Relaxed structures from a DFT study of these cases:
- a Si dangling bond (backed by three Si) with added F near the interface of Al2O3 on Si(001)
- a Si dangling bond (backed by three Si) near the interface of Al2O3 on Si(001)

They can include metastable forms and reference structures, such as a clean host or a free molecule. Learned potentials proposed many of the starting structures, and made any amorphous part.

A periodic cell (Al54FH3O93Si104), relaxed in r2SCAN:
255
Lattice="10.8885 0 0 0 10.8885 0 0.0498 0.3116 31.9149" pbc="T T T"
O 1.446 4.244 0.038
O 4.029 7.102 0.112
Si 8.363 2.582 0.545
Si 0.232 5.296 0.525
Si 5.092 5.921 0.532
Si 5.977 10.451 0.501
Si 7.701 8.774 0.642
Si 10.69 0.443 0.675
Si 2.557 3.188 0.694
Si 3.034 8.261 0.717
Si 6.853 1.349 1.84
Si 1.376 6.963 1.806
Si 6.801 6.966 1.835
Si 9.559 4.166 1.873
Si 9.491 9.689 1.865
Si 1.422 1.551 1.956
Si 4.094 4.343 1.984
Si 4.296 9.689 2.004
Si 2.828 0.161 3.239
Si 5.506 2.847 3.155
Si 8.201 5.589 3.164
Si 0.027 8.314 3.171
Si 8.193 0.131 3.334
Si 10.888 2.857 3.32
Si 2.699 5.663 3.311
Si 5.54 8.278 3.365
Si 6.85 4.22 4.547
Si 4.147 1.543 4.601
Si 1.374 4.25 4.644
Si 9.551 6.96 4.562
Si 1.407 9.675 4.553
Si 9.557 1.496 4.674
Si 4.103 6.962 4.667
Si 6.875 9.645 4.707
Si 5.486 5.566 5.949
Si 0.061 0.127 5.964
Si 5.482 0.162 5.989
Si 2.763 2.88 5.969
Si 8.188 2.888 5.976
Si 0.013 5.616 5.974
Si 2.745 8.339 5.978
Si 8.239 8.286 6.014
Si 1.405 1.502 7.332
Si 4.127 4.231 7.326
Si 9.552 4.245 7.339
Si 6.84 6.925 7.338
Si 1.394 6.968 7.339
Si 4.106 9.687 7.344
Si 9.601 9.67 7.344
Si 6.844 1.522 7.354
Si 2.748 0.143 8.71
Si 8.229 0.147 8.692
Si 0.027 2.864 8.687
Si 5.473 2.886 8.698
Si 2.772 5.595 8.682
Si 8.202 5.59 8.714
Si 0.052 8.326 8.712
Si 5.478 8.309 8.687
Si 4.116 1.513 10.038
Si 1.398 4.233 10.032
Si 6.861 9.669 10.041
Si 9.566 1.507 10.089
Si 6.843 4.229 10.071
Si 4.13 6.942 10.069
Si 9.562 6.982 10.053
Si 1.391 9.677 10.096
Si 5.516 0.179 11.368
Si 2.74 2.85 11.388
Si 8.172 2.857 11.444
Si 0.039 5.614 11.373
Si 5.53 5.612 11.444
Si 2.757 8.294 11.425
Si 8.207 8.321 11.44
Si 0.024 0.14 11.478
Si 4.156 4.177 12.698
Si 9.535 4.291 12.714
Si 4.178 9.688 12.678
Si 1.399 1.52 12.812
Si 6.825 1.482 12.842
Si 1.375 6.933 12.787
Si 6.899 6.966 12.858
Si 9.515 9.681 12.857
Si 2.816 5.519 14.014
Si 10.838 2.941 14.064
Si 5.524 8.422 14.108
Si 2.849 10.991 14.066
Si 5.443 2.861 14.172
Si 8.267 5.572 14.235
Si 10.871 8.275 14.174
Si 8.145 0.146 14.284
Si 4.143 6.973 15.266
Si 1.437 4.191 15.372
Si 1.429 9.675 15.376
Si 9.493 1.659 15.53
Si 6.82 4.195 15.543
Si 4.094 1.471 15.566
Si 9.591 6.941 15.695
Si 6.759 9.681 15.728
Si 0.454 0.606 16.424
Si 2.155 2.284 16.579
Si 2.667 8.14 16.624
Si 5.678 5.903 16.652
Si 0.514 5.806 16.766
Si 7.966 8.098 17.039
Si 5.585 0.431 17.104
Si 7.948 2.73 17.051
O 1.568 7.018 17.171
O 6.844 6.9 17.3
O 6.958 1.385 17.518
H 4.881 5.36 17.768
O 3.596 8.723 17.798
H 0.14 0.318 17.852
O 2.198 2.357 18.242
O 0.427 5.037 18.211
O 8.512 8.752 18.406
O 8.282 3.354 18.48
O 5.185 0.376 18.742
Al 1.614 0.855 19.291
Al 1.066 3.631 19.254
O 1.507 10.031 19.28
Al 7.02 0.889 19.418
Al 3.741 8.272 19.458
O 8.782 0.615 19.607
O 2.509 4.676 19.589
O 5.444 7.627 19.594
O 0.343 2.056 19.684
O 5.431 4.704 19.827
Al 1.17 6.053 19.754
O 7.93 5.623 19.863
Al 8.649 9.64 19.941
Al 6.267 6.166 20.029
O 2.258 7.478 20.005
O 10.699 7.212 20.095
Al 7.63 3.785 20.152
O 6.582 2.3 20.323
O 6.908 10.168 20.325
Al 4.436 0.206 20.431
Al 0.866 8.786 20.358
O 2.892 1.051 20.518
Al 9.831 1.607 20.633
Al 3.914 4.432 20.573
O 0.289 4.684 20.582
Al 9.13 6.639 20.709
O 4.287 9.398 20.713
O 10.179 9.635 20.807
Al 6.032 8.709 20.983
O 8.089 8.115 21.095
O 9.074 3.14 21.166
O 4.14 3.04 21.628
O 6.112 6.633 21.782
O 5.232 0.734 21.934
O 10.62 0.937 22.046
O 3.416 5.503 22.001
Al 2.817 1.915 22.065
Al 5.855 2.505 22.072
O 6.934 4.065 22.058
O 1.388 9.217 22.114
Al 10.446 4.441 22.151
O 9.092 5.697 22.238
O 1.53 3.124 22.378
Al 10.651 10.04 22.52
O 6.228 9.142 22.748
Al 4.66 6.473 22.752
O 7.374 1.675 22.912
Al 8.216 8.451 22.899
Al 6.678 10.936 22.917
Al 8.333 3.125 22.977
Al 2.183 4.653 22.977
O 0.728 5.612 23.061
Al 7.232 5.582 23.104
O 10.006 8.309 23.183
O 2.183 0.901 23.339
O 3.991 7.968 23.267
O 8.364 10.225 23.258
Al 2.437 8.775 23.413
Al 0.433 1.811 23.517
O 10.077 3.175 23.45
O 5.298 2.736 23.97
O 5.496 5.575 23.985
Al 10.913 6.997 23.955
O 7.664 7.154 23.967
O 10.762 10.826 24.248
O 7.959 4.354 24.314
Al 4.991 9.183 24.283
O 3.001 4.136 24.428
O 5.748 10.833 24.51
O 1.474 7.848 24.58
Al 4.761 4.211 24.71
O 3.216 9.769 24.723
Al 9.146 10.494 24.845
Al 2.159 0.451 25.092
Al 5.086 1.429 25.094
O 1.048 2.064 25.301
O 10.257 6.167 25.364
Al 8.875 5.07 25.599
O 3.457 1.583 25.706
Al 7.409 7.686 25.658
O 5.718 8.293 25.65
O 8.563 9.058 25.709
Al 2.321 3.17 25.856
O 8.577 0.627 26.189
Al 2.009 8.444 26.204
O 1.447 10.228 26.437
O 4.499 4.35 26.488
O 7.723 6.1 26.453
O 5.887 2.026 26.566
O 1.852 4.92 26.552
O 9.878 4.231 26.816
O 3.479 7.443 26.761
Al 0.283 5.755 26.923
Al 3.394 5.709 27.064
Al 7.367 1.379 27.177
O 0.81 7.529 27.189
Al 5.193 8.115 27.421
Al 8.239 9.756 27.378
O 2.74 2.899 27.738
Al 4.734 2.87 27.679
O 7.258 8.293 27.678
Al 0.417 10.867 27.741
Al 9.681 2.984 27.995
O 9.949 9.728 27.968
O 7.969 2.657 28.179
Al 7.623 6.598 28.181
O 7.06 10.895 28.215
O 10.625 1.526 28.335
O 5.663 6.551 28.271
O 4.688 9.432 28.38
O 9.453 6.88 28.516
Al 10.65 8.136 28.494
O 0.524 5.229 28.689
O 4.439 1.358 28.776
O 3.323 5.285 28.847
Al 2.71 1.545 28.95
Al 1.915 4.198 28.875
O 1.805 10.944 28.934
O 5.608 3.783 28.956
Al 5.464 10.757 29.119
O 7.965 5.233 29.305
Al 5.007 5.405 29.417
Al 7.29 3.644 29.53
Al 9.818 5.414 29.62
O 9.909 3.518 29.686
O 1.653 2.696 29.898
O 0.588 8.573 29.892
Al 10.856 2.078 30.177
Al 1.408 9.945 30.375
O 5.707 10.919 30.84
O 0.394 0.432 31.028
O 5.515 5.552 31.04
F 8.135 8.703 31.026
O 7.531 3.161 31.153
O 10.292 6.02 31.171
H 3.427 2.874 31.535
O 2.624 9.633 31.509
O 9.78 1.987 31.884

A periodic cell (Al54FH3O93Si104), relaxed in HSE06:
255
Lattice="10.8885 0 0 0 10.8885 0 0.0498 0.3116 31.9149" pbc="T T T"
O 1.422 4.223 0.091
O 4.014 7.095 0.135
Si 0.218 5.286 0.544
Si 5.083 5.92 0.537
Si 5.971 10.444 0.516
Si 8.364 2.581 0.552
Si 10.688 0.458 0.679
Si 2.54 3.176 0.727
Si 3.017 8.25 0.736
Si 7.694 8.775 0.676
Si 6.853 1.345 1.846
Si 1.366 6.952 1.825
Si 9.544 4.165 1.891
Si 6.786 6.965 1.855
Si 9.491 9.698 1.88
Si 1.41 1.548 1.989
Si 4.093 4.337 1.991
Si 4.285 9.683 2.014
Si 5.506 2.843 3.162
Si 8.189 5.589 3.179
Si 0.022 8.315 3.182
Si 8.191 0.133 3.344
Si 2.824 0.156 3.255
Si 10.877 2.86 3.339
Si 2.698 5.657 3.321
Si 5.531 8.279 3.379
Si 4.146 1.541 4.608
Si 6.845 4.216 4.558
Si 9.546 6.96 4.57
Si 1.405 9.671 4.564
Si 9.55 1.496 4.689
Si 1.373 4.248 4.654
Si 4.098 6.959 4.678
Si 6.872 9.646 4.714
Si 0.061 0.127 5.97
Si 5.482 0.163 5.995
Si 2.763 2.878 5.975
Si 8.184 2.888 5.987
Si 0.013 5.618 5.979
Si 5.484 5.564 5.956
Si 2.742 8.337 5.988
Si 8.238 8.287 6.019
Si 1.406 1.5 7.335
Si 4.126 4.23 7.33
Si 9.553 4.245 7.343
Si 6.84 6.924 7.34
Si 1.393 6.967 7.346
Si 4.107 9.686 7.347
Si 9.601 9.669 7.347
Si 6.843 1.521 7.361
Si 2.751 0.143 8.711
Si 8.232 0.148 8.693
Si 0.03 2.865 8.687
Si 5.473 2.887 8.702
Si 2.774 5.595 8.684
Si 8.204 5.591 8.715
Si 0.053 8.328 8.715
Si 5.48 8.309 8.687
Si 4.118 1.512 10.038
Si 1.402 4.231 10.03
Si 6.866 9.668 10.038
Si 9.571 1.508 10.088
Si 6.846 4.231 10.069
Si 4.134 6.943 10.067
Si 9.565 6.982 10.052
Si 1.395 9.678 10.095
Si 5.523 0.179 11.362
Si 2.743 2.85 11.386
Si 8.177 2.859 11.437
Si 0.046 5.615 11.367
Si 5.535 5.615 11.44
Si 2.762 8.296 11.421
Si 8.211 8.322 11.436
Si 0.03 0.143 11.474
Si 4.162 4.18 12.69
Si 9.542 4.292 12.703
Si 4.187 9.689 12.67
Si 1.405 1.521 12.811
Si 6.831 1.486 12.833
Si 1.382 6.934 12.78
Si 9.522 9.683 12.848
Si 6.905 6.967 12.852
Si 2.823 5.521 14.005
Si 10.842 2.943 14.054
Si 5.53 8.423 14.099
Si 2.862 10.995 14.057
Si 5.451 2.867 14.161
Si 8.279 5.574 14.221
Si 10.88 8.277 14.161
Si 8.152 0.149 14.268
Si 4.156 6.969 15.259
Si 1.44 4.194 15.357
Si 1.446 9.672 15.357
Si 9.5 1.658 15.514
Si 6.836 4.197 15.527
Si 4.104 1.478 15.554
Si 9.601 6.944 15.68
Si 6.771 9.687 15.709
Si 0.47 0.608 16.393
Si 2.158 2.287 16.558
Si 5.701 5.905 16.64
Si 2.677 8.134 16.61
Si 0.52 5.806 16.756
Si 7.957 2.729 17.037
Si 7.978 8.107 17.021
Si 5.603 0.438 17.085
O 1.571 7.02 17.14
O 6.856 6.916 17.274
O 6.974 1.384 17.5
H 0.162 0.318 17.823
H 4.925 5.353 17.766
O 3.591 8.709 17.795
O 2.179 2.358 18.22
O 0.443 5.045 18.204
O 8.522 8.759 18.387
O 8.285 3.349 18.466
O 5.203 0.381 18.719
Al 1.066 3.628 19.247
Al 1.613 0.855 19.281
O 1.488 10.035 19.286
Al 7.031 0.89 19.402
Al 3.733 8.264 19.453
O 8.788 0.607 19.602
O 2.502 4.667 19.605
O 5.431 7.607 19.618
O 0.348 2.052 19.683
O 5.412 4.702 19.828
Al 1.162 6.045 19.754
O 7.921 5.61 19.862
Al 8.649 9.633 19.929
O 2.246 7.475 19.997
Al 7.64 3.774 20.142
Al 6.26 6.15 20.053
O 10.693 7.202 20.095
O 6.586 2.297 20.308
O 6.912 10.165 20.304
Al 4.45 0.215 20.403
Al 0.857 8.78 20.355
O 2.905 1.058 20.493
Al 9.836 1.597 20.628
Al 3.907 4.425 20.585
O 0.28 4.674 20.573
Al 9.123 6.63 20.704
O 4.29 9.41 20.682
O 10.168 9.62 20.809
Al 6.027 8.722 20.964
O 8.08 8.105 21.082
O 9.072 3.127 21.155
O 4.142 3.03 21.633
O 6.121 6.603 21.799
O 5.238 0.731 21.913
O 10.618 0.923 22.039
O 3.417 5.491 22.015
Al 2.821 1.899 22.053
Al 5.861 2.497 22.061
O 6.938 4.051 22.053
Al 10.444 4.437 22.143
O 1.378 9.198 22.113
O 9.092 5.689 22.23
O 1.542 3.11 22.382
Al 10.646 10.028 22.518
O 6.221 9.137 22.729
Al 4.666 6.461 22.759
O 7.372 1.667 22.904
Al 8.21 8.439 22.887
Al 6.673 10.929 22.905
Al 8.334 3.117 22.963
Al 2.182 4.639 22.982
O 0.728 5.6 23.055
Al 7.232 5.571 23.1
O 10 8.298 23.183
O 2.178 0.879 23.318
O 3.991 7.961 23.256
O 8.353 10.211 23.253
O 10.08 3.162 23.43
Al 2.433 8.759 23.407
Al 0.438 1.801 23.5
Al 10.911 6.986 23.947
O 5.301 2.729 23.968
O 5.496 5.563 23.992
O 7.661 7.147 23.96
O 10.753 10.815 24.241
O 7.972 4.348 24.303
Al 4.987 9.174 24.273
O 2.995 4.144 24.445
O 5.735 10.823 24.489
O 1.475 7.832 24.573
Al 4.761 4.199 24.709
O 3.206 9.749 24.715
Al 9.14 10.474 24.837
Al 2.152 0.435 25.074
Al 5.089 1.419 25.085
O 1.057 2.05 25.283
O 10.274 6.146 25.359
Al 8.884 5.063 25.591
O 5.717 8.291 25.643
O 3.456 1.562 25.673
Al 7.407 7.679 25.65
O 8.566 9.04 25.698
Al 2.341 3.135 25.847
O 8.553 0.592 26.188
Al 2.013 8.434 26.195
O 7.735 6.096 26.442
O 1.454 10.219 26.437
O 4.515 4.338 26.484
O 5.882 2.002 26.567
O 1.861 4.878 26.614
O 9.878 4.22 26.811
O 3.483 7.43 26.753
Al 0.282 5.747 26.928
Al 3.421 5.699 27.062
Al 7.362 1.36 27.185
O 0.815 7.518 27.181
Al 5.205 8.11 27.418
Al 8.241 9.752 27.36
O 2.779 2.865 27.713
Al 4.751 2.862 27.687
O 7.261 8.283 27.66
Al 0.427 10.858 27.746
O 9.952 9.724 27.945
Al 9.68 2.978 27.993
O 7.972 2.643 28.174
Al 7.633 6.59 28.168
O 7.067 10.881 28.226
O 10.632 1.522 28.326
O 5.671 6.541 28.262
O 4.705 9.42 28.386
O 9.457 6.879 28.514
Al 10.652 8.135 28.478
O 0.518 5.228 28.688
O 4.454 1.351 28.793
Al 1.92 4.198 28.783
O 3.341 5.269 28.833
O 1.811 10.952 28.941
Al 2.726 1.546 28.95
O 5.625 3.778 28.96
Al 5.473 10.743 29.134
O 7.976 5.228 29.293
Al 5.019 5.399 29.415
Al 7.309 3.638 29.532
Al 9.825 5.412 29.621
O 9.906 3.509 29.68
O 1.662 2.718 29.854
O 0.582 8.602 29.867
Al 10.879 2.087 30.162
Al 1.406 9.955 30.381
O 5.708 10.903 30.856
O 0.408 0.457 31.037
O 5.506 5.567 31.041
F 8.138 8.7 31.068
O 7.539 3.171 31.16
O 10.296 6.002 31.177
O 2.594 9.616 31.533
H 3.382 2.848 31.558
O 9.783 1.996 31.894
